Relaxed structures from a DFT study of an O vacancy holding one H in amorphous In-Ga-Zn oxide (In:Ga:Zn = 2:1:1)

They can include metastable forms and reference structures, such as a clean host or a free molecule. Learned potentials proposed many of the starting structures, and made any amorphous part.

A periodic cell (Ga18HIn36O98Zn18, charge +1), relaxed in r2SCAN:
171
Lattice="13.0742 0 0 0 13.0742 0 0 0 13.0742" pbc="T T T"
Zn 12.932 10.42 0.04
O 0.934 3.093 0.107
Zn 1.499 5.029 0.08
O 8.451 6.048 0.164
In 3.354 9.332 0.193
O 9.289 9.862 0.51
O 2.991 0.443 0.598
In 6.151 1.841 0.586
Zn 7.642 4.365 0.553
O 11.028 1.767 0.67
O 8.165 2.436 0.706
O 0.129 6.416 0.688
O 5.807 7.393 0.748
Zn 2.713 2.456 0.818
Ga 10.611 8.681 0.827
O 2.921 7.426 0.916
Zn 1.682 12.162 1.047
O 12.829 12.359 0.967
In 4.398 5.921 1.29
O 2.869 4.465 1.353
O 12.213 9.339 1.506
O 6.839 11.019 1.542
O 10.181 12.45 1.615
In 12.558 2.886 1.669
O 6.067 4.445 1.705
O 11.219 4.501 1.869
Ga 11.79 6.213 1.89
Zn 8.477 6.869 1.939
O 4.05 10.237 1.938
Zn 1.367 7.367 2.002
In 5.86 9.13 1.998
Zn 8.729 11.125 1.969
In 9.356 1.262 2.057
O 10.377 7.37 2.119
O 5.434 1.314 2.384
In 3.692 0.259 2.813
O 2.418 1.956 2.8
O 7.539 8.296 2.833
O 2.164 11.968 2.912
In 11.88 12.439 2.854
O 1.563 8.889 3.135
O 12.609 1.349 3.268
O 0.651 3.872 3.284
Zn 9.949 4.338 3.338
O 8.309 5.384 3.319
O 8.083 0.179 3.356
In 2.808 3.983 3.392
O 12.892 6.721 3.357
Ga 6.223 4.739 3.524
O 4.296 5.438 3.518
Ga 3.212 9.605 3.49
O 9.818 2.469 3.643
In 12.609 9.002 3.628
O 9.276 10.531 3.739
O 4.662 8.458 3.767
O 12.875 11.121 4.048
In 6.528 1.262 4.199
Ga 8.111 9.237 4.268
Ga 1.134 1.912 4.35
Ga 12.958 5.114 4.433
O 4.728 0.16 4.707
O 6.401 3.278 4.66
Ga 1.536 11.737 4.721
O 11.195 4.806 4.838
In 11.17 1.774 5.025
O 6.354 5.995 4.974
Ga 8.171 6.215 4.997
O 3.116 10.683 5.02
O 10.83 12.773 4.96
In 8.777 12.087 5.068
O 2.728 2.904 5.22
In 4.452 6.929 5.171
O 1.805 0.418 5.264
O 8.802 7.882 5.297
O 6.979 10.262 5.396
O 11.731 9.078 5.503
Zn 5.627 11.779 5.581
O 12.97 2.575 5.67
O 1.207 5.37 5.655
O 2.667 7.935 5.865
O 7.175 0.09 5.966
Zn 3.581 1.202 5.981
In 11.761 11.15 6.098
O 8.425 5.033 6.38
Zn 2.682 4.334 6.485
O 0.721 11.245 6.453
In 6.295 4.067 6.643
Zn 1.281 7.017 6.616
In 10.396 4.505 6.717
O 4.326 5.291 6.676
O 9.638 10.763 6.655
O 10.209 2.342 6.807
In 10.124 8.591 6.79
In 3.39 9.613 6.807
O 5.042 2.269 7.091
O 5.056 8.11 7.116
In 6.627 9.464 7.349
O 5.108 11.03 7.304
O 10.435 6.549 7.455
Zn 6.647 1.003 7.588
In 0.2 2.888 7.684
O 3.261 0.249 7.877
H 1.944 3.713 7.932
In 1.373 12.379 8.009
O 7.657 2.693 8.073
O 8.305 8.289 8.053
O 11.833 4.298 8.178
Zn 8.472 6.244 8.222
Ga 9.315 1.842 8.335
O 6.652 5.369 8.342
O 0.476 6.74 8.259
O 0.257 1.02 8.375
In 4.905 6.444 8.444
Zn 9.454 11.591 8.427
O 11.448 8.787 8.49
O 2.784 10.584 8.509
O 11.362 11.918 8.483
Ga 11.78 6.981 8.642
O 8.514 0.173 8.735
Ga 4.291 11.935 8.766
In 4.087 1.959 8.964
O 5.603 0.298 9.216
O 3.111 6.078 9.372
O 6.58 9.834 9.451
In 1.198 5.322 9.567
O 10.588 2.163 9.695
O 9.104 5.053 9.694
In 11.961 0.358 9.787
In 7.301 3.882 9.842
Ga 8.222 9.023 9.815
O 0.557 11.653 9.807
O 5.104 3.523 9.872
In 11.932 10.265 9.862
Ga 11.392 4.004 10.005
O 9.553 10.297 9.981
O 0.24 3.571 10.094
O 11.781 6.107 10.293
In 7.263 0.197 10.536
O 5.295 7.277 10.452
O 2.751 1.706 10.577
In 2.006 10.376 10.594
O 3.787 11.727 10.585
Zn 5.184 9.304 10.677
O 0.273 9.081 10.939
O 7.808 2.132 11.003
O 8.269 7.625 10.965
Ga 3.387 6.836 11.068
O 3.229 8.709 11.18
Zn 1.002 2.257 11.354
O 1.54 6.131 11.489
In 9.767 6.107 11.496
O 12.732 0.912 11.576
Ga 4.872 4.008 11.615
O 7.602 11.534 11.596
O 10.63 4.097 11.714
O 10.044 0.164 11.779
In 3.797 0.373 11.786
O 6.662 4.637 11.808
In 12.876 7.299 11.817
O 11.648 11.146 11.852
In 9.698 2.251 11.959
In 6.668 6.801 12.032
In 9.578 11.132 11.975
O 4.076 5.53 12.209
O 5.819 0.108 12.448
O 10.921 7.669 12.381
O 5.279 9.946 12.503
O 4.477 2.575 12.694
O 1.798 10.672 12.8
Ga 11.645 0.111 12.856
Ga 6.314 11.392 12.917

A periodic cell (Ga18HIn36O98Zn18, charge +1), relaxed in HSE06:
171
Lattice="13.0742 0 0 0 13.0742 0 0 0 13.0742" pbc="T T T"
O 0.939 3.102 0.124
Zn 1.503 5.04 0.074
Zn 12.919 10.445 0.063
O 8.441 6.033 0.167
In 3.372 9.328 0.169
O 9.336 9.895 0.489
O 2.984 0.438 0.591
In 6.139 1.766 0.587
Zn 7.608 4.351 0.557
O 11.029 1.804 0.675
O 8.13 2.408 0.705
O 0.132 6.439 0.669
O 5.79 7.413 0.727
Zn 2.731 2.469 0.821
Ga 10.621 8.678 0.8
O 2.933 7.438 0.906
Zn 1.697 12.141 1.038
O 12.823 12.356 0.965
In 4.396 5.935 1.288
O 2.86 4.501 1.372
O 12.219 9.319 1.504
O 6.849 10.998 1.519
In 12.568 2.907 1.681
O 6.065 4.517 1.736
O 10.181 12.49 1.656
O 11.252 4.519 1.885
Ga 11.797 6.234 1.868
O 4.055 10.197 1.925
Zn 8.479 6.859 1.952
Zn 1.367 7.392 1.972
In 5.862 9.123 2.006
Zn 8.746 11.114 1.953
In 9.346 1.287 2.066
O 10.375 7.372 2.086
O 5.426 1.292 2.391
In 3.67 0.282 2.845
O 2.436 1.982 2.79
O 7.538 8.307 2.838
O 2.19 11.952 2.9
In 11.885 12.474 2.857
O 1.563 8.877 3.149
O 12.623 1.363 3.253
O 0.655 3.864 3.312
O 8.335 5.394 3.345
O 12.88 6.727 3.345
O 8.079 0.236 3.378
In 2.804 3.998 3.392
Zn 9.976 4.358 3.354
Ga 6.198 4.757 3.549
O 4.279 5.448 3.54
Ga 3.21 9.603 3.484
O 9.865 2.481 3.626
In 12.617 9.008 3.612
O 9.228 10.554 3.748
O 4.662 8.467 3.786
O 12.873 11.131 4.019
In 6.508 1.274 4.206
Ga 1.135 1.934 4.345
Ga 8.095 9.24 4.284
Ga 12.957 5.137 4.422
O 4.736 0.163 4.718
O 6.387 3.287 4.675
Ga 1.532 11.745 4.708
O 11.214 4.793 4.866
O 10.83 12.791 4.946
In 11.167 1.784 5.033
O 6.353 6.015 4.973
Ga 8.17 6.22 5.009
O 3.078 10.665 5.021
In 8.784 12.116 5.055
O 1.841 0.428 5.196
O 2.724 2.915 5.213
In 4.45 6.937 5.177
O 8.807 7.888 5.298
O 6.971 10.239 5.43
O 11.721 9.086 5.469
O 1.202 5.386 5.642
Zn 5.651 11.785 5.602
O 12.97 2.52 5.693
O 2.682 7.929 5.898
O 7.181 0.088 5.962
Zn 3.575 1.208 5.986
In 11.75 11.147 6.044
O 8.424 5.045 6.394
O 0.676 11.328 6.436
Zn 2.674 4.35 6.466
Zn 1.27 7.021 6.613
O 9.671 10.781 6.639
In 6.276 4.063 6.655
In 10.392 4.51 6.727
O 4.326 5.297 6.672
O 10.194 2.35 6.804
In 10.129 8.59 6.782
In 3.399 9.614 6.799
O 5.037 2.272 7.113
O 5.053 8.107 7.137
O 5.094 11.02 7.308
In 6.614 9.45 7.363
O 10.44 6.547 7.451
Zn 6.66 1.011 7.587
In 0.182 2.868 7.691
O 3.236 0.253 7.886
H 1.899 3.72 7.931
O 8.302 8.284 8.048
In 1.351 12.377 8.031
O 7.665 2.693 8.089
O 11.815 4.263 8.189
Zn 8.452 6.237 8.217
Ga 9.323 1.843 8.345
O 6.621 5.345 8.338
O 0.461 6.71 8.252
O 0.265 1.027 8.427
In 4.897 6.439 8.442
Zn 9.471 11.591 8.426
O 11.442 8.78 8.469
O 2.763 10.577 8.482
O 11.364 11.926 8.544
Ga 11.774 6.979 8.643
O 8.515 0.175 8.732
Ga 4.26 11.93 8.752
In 4.103 1.937 8.983
O 5.596 0.279 9.203
O 3.119 6.055 9.374
O 6.585 9.821 9.449
In 1.207 5.323 9.559
O 10.598 2.151 9.704
O 9.047 5.082 9.719
In 11.966 0.348 9.828
In 7.29 3.877 9.849
Ga 8.222 9.008 9.81
In 11.953 10.245 9.838
O 0.572 11.631 9.811
O 5.12 3.479 9.908
Ga 11.419 3.999 10.024
O 9.533 10.288 9.968
O 0.251 3.591 10.112
O 11.761 6.097 10.287
In 7.247 0.199 10.509
O 5.299 7.25 10.455
O 2.787 1.71 10.602
In 1.999 10.337 10.576
O 3.749 11.721 10.561
Zn 5.189 9.271 10.666
O 0.306 9.006 10.819
O 7.824 2.113 10.992
O 8.261 7.639 10.991
Ga 3.389 6.818 11.066
O 3.238 8.691 11.169
Zn 1.022 2.268 11.357
O 1.535 6.127 11.473
In 9.749 6.101 11.5
O 12.781 0.897 11.592
Ga 4.876 3.995 11.637
O 7.646 11.6 11.62
O 10.602 4.085 11.697
O 10.126 0.161 11.79
In 3.766 0.327 11.788
O 6.655 4.636 11.813
In 12.874 7.294 11.787
O 11.659 11.041 11.809
In 9.695 2.237 11.94
In 9.613 11.137 11.939
In 6.672 6.791 12.038
O 4.063 5.513 12.211
O 5.786 0.085 12.428
O 10.929 7.642 12.374
O 5.271 9.968 12.468
O 4.496 2.589 12.744
O 1.789 10.636 12.791
Ga 11.676 0.187 12.894
Ga 6.33 11.38 12.898

A periodic cell (Ga18HIn36O98Zn18, charge -1), relaxed in r2SCAN:
171
Lattice="13.0742 0 0 0 13.0742 0 0 0 13.0742" pbc="T T T"
Zn 1.451 5.067 0.095
Zn 12.926 10.434 0.084
O 0.842 3.147 0.212
O 8.483 6.096 0.217
In 3.361 9.353 0.208
O 3.007 0.401 0.514
In 6.099 1.934 0.466
Zn 7.641 4.399 0.494
O 9.298 9.881 0.501
O 11.033 1.804 0.659
O 8.155 2.426 0.668
O 0.132 6.492 0.666
O 5.85 7.363 0.738
Zn 2.651 2.423 0.767
Ga 10.616 8.701 0.833
O 12.822 12.371 0.949
O 2.982 7.439 0.956
Zn 1.695 12.162 1.001
In 4.435 5.885 1.221
O 2.86 4.496 1.299
O 12.18 9.408 1.549
O 6.84 11.063 1.603
O 10.151 12.481 1.614
O 6.082 4.419 1.705
In 12.501 2.92 1.763
O 11.218 4.569 1.839
Ga 11.801 6.272 1.868
Zn 8.478 6.904 1.949
In 5.864 9.133 1.934
O 4.059 10.276 1.939
In 9.316 1.286 2.039
Zn 1.405 7.366 1.993
Zn 8.738 11.124 1.957
O 10.394 7.422 2.165
O 5.46 1.315 2.3
In 3.705 0.272 2.727
O 2.412 1.962 2.752
O 7.538 8.337 2.818
In 11.847 12.432 2.839
O 2.151 12.004 2.883
O 1.564 8.912 3.103
O 12.627 1.326 3.283
O 0.639 3.869 3.332
In 2.796 3.981 3.34
Zn 9.955 4.4 3.306
O 8.313 5.403 3.324
O 12.925 6.732 3.339
O 8.101 0.249 3.397
O 9.95 2.513 3.548
Ga 6.195 4.737 3.522
O 4.274 5.424 3.492
Ga 3.214 9.617 3.466
In 12.616 9 3.622
O 9.284 10.557 3.736
O 4.646 8.467 3.76
O 12.871 11.131 4.02
In 6.483 1.281 4.158
Ga 8.115 9.261 4.254
Ga 1.139 1.927 4.379
Ga 12.979 5.163 4.457
O 4.7 0.166 4.657
O 6.355 3.286 4.684
Ga 1.525 11.757 4.691
O 11.203 4.851 4.809
O 6.319 6.051 4.894
O 10.81 12.764 4.946
In 11.176 1.754 5.015
Ga 8.122 6.242 4.986
O 3.077 10.675 4.998
In 4.417 6.915 5.145
In 8.751 12.095 5.076
O 2.737 2.896 5.179
O 1.808 0.423 5.27
O 8.779 7.899 5.29
O 7 10.298 5.38
O 11.689 9.086 5.456
Zn 5.599 11.782 5.54
O 1.266 5.389 5.631
O 12.955 2.547 5.717
O 7.128 0.089 5.932
O 2.636 7.875 5.915
Zn 3.575 1.194 6.003
In 11.736 11.139 6.068
O 8.338 5.031 6.35
O 0.683 11.267 6.42
Zn 2.693 4.292 6.479
In 10.294 4.475 6.621
O 10.086 2.299 6.722
In 6.24 4.013 6.712
O 4.341 5.274 6.681
O 9.636 10.75 6.655
Zn 1.384 6.901 6.827
In 10.128 8.562 6.787
In 3.383 9.582 6.764
O 5.093 8.113 7.051
O 4.962 2.228 7.151
O 5.074 10.972 7.229
In 6.649 9.479 7.334
O 10.405 6.528 7.409
Zn 6.603 0.985 7.55
In 0.075 2.911 7.761
O 3.238 0.183 7.894
H 1.856 3.703 7.874
O 8.298 8.263 8.043
In 1.33 12.366 7.999
O 7.603 2.662 8.079
O 11.659 4.29 8.09
Zn 8.487 6.201 8.239
Ga 9.27 1.81 8.304
O 0.264 1.031 8.435
O 6.663 5.361 8.383
O 0.487 6.439 8.362
In 4.959 6.504 8.435
O 11.53 8.7 8.407
O 2.724 10.546 8.442
Zn 9.481 11.56 8.439
O 11.392 11.897 8.496
Ga 11.801 6.859 8.599
O 8.526 0.127 8.714
Ga 4.287 11.842 8.72
O 5.666 0.129 9.085
In 4.091 1.81 9.123
O 3.133 6.229 9.312
O 6.65 9.923 9.429
O 9.176 4.924 9.626
O 10.524 2.138 9.658
In 1.443 5.039 9.682
In 11.953 0.355 9.845
Ga 8.221 8.994 9.807
In 11.977 10.191 9.79
O 0.581 11.646 9.823
O 5.163 3.443 9.866
In 7.272 3.84 9.91
Ga 11.129 4.088 9.923
O 13.015 3.597 10.032
O 9.573 10.25 9.97
O 11.595 6.14 10.303
O 5.313 7.459 10.377
In 7.213 0.109 10.48
In 2.013 10.319 10.55
O 3.987 11.415 10.537
O 2.536 3.434 10.668
O 0.361 8.946 10.7
Zn 5.167 9.52 10.684
O 8.246 7.552 10.905
O 7.782 2.021 11.001
Ga 3.405 6.912 11.029
O 3.23 8.73 11.258
Zn 0.86 2.548 11.395
Ga 4.231 3.908 11.379
O 1.568 6.139 11.504
In 9.724 6.11 11.548
In 3.761 0.381 11.62
O 12.946 0.918 11.568
O 10.301 0.153 11.682
O 10.525 4.08 11.733
In 12.861 7.269 11.709
O 7.698 11.604 11.708
O 6.816 4.656 11.781
O 11.699 10.918 11.785
In 9.651 2.22 11.929
In 6.577 6.738 11.949
In 9.674 11.134 11.956
O 4.248 5.617 12.092
O 5.79 0.115 12.419
O 10.948 7.669 12.419
O 5.358 9.942 12.595
O 4.359 2.622 12.697
O 1.766 10.639 12.785
Ga 11.788 0.286 12.864
Ga 6.333 11.454 12.971

A periodic cell (Ga18HIn36O98Zn18, charge -1), relaxed in HSE06:
171
Lattice="13.0742 0 0 0 13.0742 0 0 0 13.0742" pbc="T T T"
Zn 1.457 5.067 0.084
Zn 12.929 10.446 0.063
O 0.841 3.151 0.236
O 8.477 6.09 0.223
In 3.378 9.348 0.187
O 3.007 0.407 0.482
In 6.091 1.869 0.469
Zn 7.603 4.4 0.494
O 9.344 9.906 0.483
O 11.03 1.817 0.67
O 8.124 2.409 0.671
O 0.135 6.496 0.659
O 5.84 7.378 0.72
Zn 2.664 2.429 0.759
Ga 10.633 8.699 0.813
O 2.999 7.451 0.948
O 12.825 12.378 0.938
Zn 1.711 12.16 0.981
In 4.436 5.896 1.214
O 2.858 4.526 1.312
O 12.205 9.384 1.527
O 6.855 11.034 1.571
O 6.077 4.478 1.736
O 10.157 12.505 1.656
In 12.504 2.926 1.772
O 11.245 4.575 1.856
Ga 11.811 6.279 1.861
In 5.87 9.118 1.945
O 4.071 10.229 1.933
Zn 8.756 11.113 1.945
In 9.316 1.3 2.043
Zn 8.494 6.894 1.964
Zn 1.407 7.379 1.961
O 10.406 7.428 2.145
O 5.45 1.306 2.31
O 2.428 1.98 2.739
In 3.69 0.294 2.752
O 7.544 8.345 2.823
In 11.872 12.47 2.827
O 2.18 11.997 2.864
O 1.568 8.891 3.112
O 12.643 1.342 3.277
In 2.796 3.982 3.33
Zn 9.977 4.402 3.321
O 8.345 5.411 3.347
O 12.921 6.73 3.338
O 8.095 0.293 3.405
O 0.649 3.863 3.357
O 9.981 2.51 3.537
Ga 6.168 4.75 3.548
O 4.256 5.421 3.522
Ga 3.216 9.599 3.461
In 12.628 8.998 3.595
O 9.248 10.574 3.746
O 4.648 8.464 3.784
O 12.876 11.138 3.985
In 6.473 1.29 4.163
Ga 8.11 9.259 4.271
Ga 1.14 1.946 4.382
Ga 12.982 5.174 4.457
O 4.717 0.161 4.661
O 6.352 3.291 4.701
Ga 1.528 11.764 4.673
O 11.22 4.831 4.828
O 6.326 6.074 4.883
O 10.815 12.783 4.924
In 11.175 1.766 5.023
Ga 8.127 6.247 4.993
O 3.037 10.647 4.993
In 8.767 12.123 5.056
O 1.845 0.43 5.208
O 2.735 2.904 5.17
In 4.421 6.914 5.159
O 8.797 7.901 5.291
O 11.691 9.087 5.417
O 7.001 10.27 5.413
Zn 5.63 11.78 5.556
O 12.956 2.5 5.739
O 1.227 5.386 5.672
O 7.145 0.08 5.921
O 2.65 7.856 5.948
Zn 3.576 1.19 6.005
In 11.735 11.131 5.985
O 8.349 5.053 6.367
O 0.64 11.35 6.402
Zn 2.692 4.303 6.461
In 10.3 4.491 6.627
O 9.687 10.772 6.64
O 10.068 2.314 6.71
In 6.23 3.993 6.733
O 4.354 5.264 6.68
Zn 1.369 6.9 6.847
In 10.147 8.567 6.781
In 3.385 9.574 6.754
O 5.088 8.095 7.071
O 4.966 2.21 7.167
O 5.06 10.953 7.224
In 6.634 9.451 7.341
O 10.431 6.541 7.409
Zn 6.622 0.969 7.55
In 0.078 2.911 7.767
O 3.221 0.171 7.894
H 1.837 3.703 7.893
O 8.306 8.261 8.031
In 1.312 12.366 8.018
O 7.597 2.663 8.083
O 11.649 4.262 8.092
Zn 8.481 6.193 8.229
Ga 9.268 1.821 8.297
O 6.645 5.341 8.382
O 0.484 6.45 8.398
In 4.951 6.485 8.439
O 11.536 8.722 8.406
O 2.708 10.527 8.417
Zn 9.498 11.566 8.434
O 0.266 1.041 8.454
Ga 11.801 6.883 8.616
O 11.384 11.927 8.589
O 8.523 0.136 8.698
Ga 4.263 11.828 8.704
O 5.676 0.097 9.073
In 4.127 1.769 9.136
O 3.138 6.197 9.319
O 6.645 9.888 9.416
O 9.163 4.924 9.623
O 10.513 2.137 9.655
In 1.437 5.035 9.697
Ga 8.222 8.979 9.795
In 11.989 10.21 9.793
O 0.609 11.627 9.826
In 11.94 0.397 9.854
O 5.156 3.423 9.883
In 7.261 3.839 9.913
Ga 11.115 4.095 9.922
O 13 3.614 10.042
O 9.553 10.244 9.963
O 11.57 6.144 10.304
O 5.309 7.434 10.377
In 7.22 0.114 10.463
In 2.015 10.293 10.538
O 3.958 11.412 10.515
O 2.512 3.46 10.726
O 0.342 8.95 10.722
Zn 5.16 9.497 10.666
O 8.241 7.552 10.91
O 7.785 2.015 10.989
Ga 3.406 6.896 11.027
O 3.227 8.716 11.241
Zn 0.83 2.565 11.414
Ga 4.221 3.895 11.389
O 1.555 6.152 11.498
In 3.765 0.362 11.602
O 12.922 0.927 11.572
In 9.705 6.102 11.554
O 10.277 0.166 11.72
O 10.492 4.072 11.723
In 12.849 7.261 11.699
O 7.703 11.622 11.69
O 6.828 4.678 11.767
O 11.687 10.926 11.774
In 9.634 2.22 11.935
In 6.577 6.743 11.948
In 9.671 11.138 11.925
O 4.24 5.608 12.096
O 5.783 0.091 12.413
O 10.947 7.642 12.42
O 5.347 9.948 12.563
O 4.389 2.643 12.73
O 1.78 10.624 12.781
Ga 11.776 0.299 12.874
Ga 6.342 11.432 12.948

A periodic cell (Ga18HIn36O98Zn18, charge +1), relaxed in r2SCAN:
171
Lattice="13.0742 0 0 0 13.0742 0 0 0 13.0742" pbc="T T T"
Zn 1.472 4.985 0.003
O 0.927 3.05 0.146
O 8.45 6.034 0.154
In 3.34 9.363 0.221
Zn 7.652 4.357 0.548
O 9.251 9.841 0.484
O 0.142 6.394 0.619
O 2.99 0.456 0.676
O 11.002 1.738 0.66
In 6.101 1.92 0.667
O 8.144 2.424 0.704
O 5.863 7.364 0.799
Ga 10.604 8.698 0.799
Zn 2.701 2.47 0.862
O 2.937 7.452 0.925
O 12.817 12.376 0.941
Zn 1.651 12.18 1.082
O 2.841 4.513 1.331
In 4.403 5.931 1.276
O 12.204 9.361 1.478
O 6.841 11.01 1.585
O 10.174 12.415 1.631
In 12.499 2.883 1.653
O 6.057 4.347 1.697
Ga 11.72 6.257 1.726
O 11.18 4.533 1.831
Zn 8.426 6.89 1.912
Zn 1.33 7.387 1.936
In 9.329 1.22 2.03
In 5.839 9.129 2.035
O 4.033 10.242 1.985
Zn 8.74 11.085 1.978
O 10.319 7.396 2.09
O 5.427 1.296 2.443
In 11.897 12.465 2.833
In 3.659 0.306 2.878
O 2.451 2.051 2.887
O 7.514 8.287 2.866
O 2.139 12.014 2.949
O 1.548 8.871 3.131
O 0.564 3.946 3.228
O 12.797 6.794 3.233
O 12.617 1.368 3.269
Zn 9.87 4.307 3.257
O 8.249 5.374 3.291
O 8.076 0.165 3.387
In 2.762 4.099 3.364
Ga 6.246 4.72 3.518
O 4.347 5.467 3.49
Ga 3.187 9.588 3.522
O 9.83 2.444 3.59
In 12.589 9.036 3.601
O 9.305 10.5 3.743
O 4.658 8.474 3.823
O 12.875 11.15 4.05
In 6.535 1.252 4.237
Ga 12.73 5.203 4.235
Ga 8.144 9.209 4.279
Ga 1.084 2.025 4.375
O 6.391 3.264 4.693
Ga 1.53 11.798 4.745
O 4.729 0.145 4.759
O 11.026 4.882 4.774
In 11.12 1.762 5.043
O 6.397 5.96 5.009
Ga 8.225 6.184 4.998
O 3.072 10.675 5.049
O 10.81 12.769 4.961
In 8.776 12.055 5.065
O 1.867 0.528 5.245
In 4.498 6.901 5.189
O 2.397 3.34 5.258
O 8.838 7.859 5.308
O 7.015 10.263 5.396
O 11.741 9.105 5.498
H 1.423 4.639 5.587
O 0.82 5.432 5.65
Zn 5.636 11.738 5.573
O 12.886 2.582 5.691
O 2.683 7.865 5.884
O 7.165 0.064 5.99
Zn 3.566 1.041 6.09
In 11.756 11.17 6.088
O 8.489 5.034 6.408
O 0.709 11.35 6.448
In 6.38 4.113 6.645
In 10.496 4.487 6.733
O 4.407 5.3 6.719
Zn 1.373 6.949 6.739
O 9.638 10.758 6.673
O 10.065 2.36 6.764
In 10.168 8.582 6.804
In 3.404 9.578 6.81
Zn 3.166 3.857 6.968
O 4.641 2.443 7.088
O 5.094 8.122 7.093
In 6.668 9.463 7.347
O 5.122 11.009 7.309
O 10.514 6.541 7.451
In 0.544 2.993 7.617
Zn 6.769 0.815 7.691
O 3.271 0.166 7.936
O 7.518 2.653 8.041
O 8.344 8.274 8.056
In 1.356 12.382 8.069
O 11.92 4.194 8.185
Zn 8.533 6.225 8.218
O 0.305 1.087 8.322
Ga 9.257 1.895 8.332
O 6.691 5.382 8.372
O 0.548 6.722 8.367
Zn 9.462 11.61 8.43
In 4.983 6.499 8.465
O 11.508 8.795 8.511
O 2.791 10.53 8.526
O 11.373 11.949 8.477
Ga 11.841 6.977 8.651
O 8.497 0.187 8.756
Ga 4.308 11.87 8.794
In 4.037 1.899 9.057
O 5.615 0.288 9.224
O 3.183 6.163 9.347
In 1.389 5.135 9.449
O 6.595 9.818 9.444
In 11.944 0.489 9.667
O 10.531 2.175 9.686
O 9.085 5.024 9.688
In 7.27 3.89 9.85
Ga 8.236 9.01 9.814
O 0.565 11.638 9.84
O 5.075 3.489 9.905
In 11.918 10.308 9.885
Ga 11.466 4.002 10.017
O 9.556 10.306 9.975
O 0.246 3.603 10.274
O 11.701 6.109 10.284
O 5.327 7.328 10.484
In 7.265 0.216 10.624
In 2.013 10.359 10.608
O 3.839 11.675 10.617
O 2.71 1.583 10.652
Zn 5.204 9.341 10.72
O 7.813 2.158 10.971
O 8.296 7.635 10.983
Ga 3.379 6.854 11.067
O 0.217 9.148 11.097
O 3.222 8.717 11.211
Zn 0.968 2.196 11.406
O 1.561 6.077 11.403
O 12.61 0.922 11.527
In 9.769 6.086 11.478
Ga 4.863 4.011 11.639
O 7.528 11.488 11.583
O 10.637 4.09 11.71
In 12.892 7.235 11.728
O 6.65 4.638 11.816
O 9.884 0.162 11.852
In 3.795 0.306 11.869
O 11.592 11.208 11.873
In 9.697 2.261 11.955
In 6.681 6.806 12.042
In 9.516 11.13 11.968
O 4.093 5.557 12.205
O 10.958 7.591 12.434
O 5.829 0.135 12.515
O 5.274 9.946 12.561
O 4.436 2.59 12.722
Ga 11.585 0.051 12.81
O 1.824 10.729 12.806
Zn 12.944 10.386 13.038
Ga 6.304 11.402 12.97
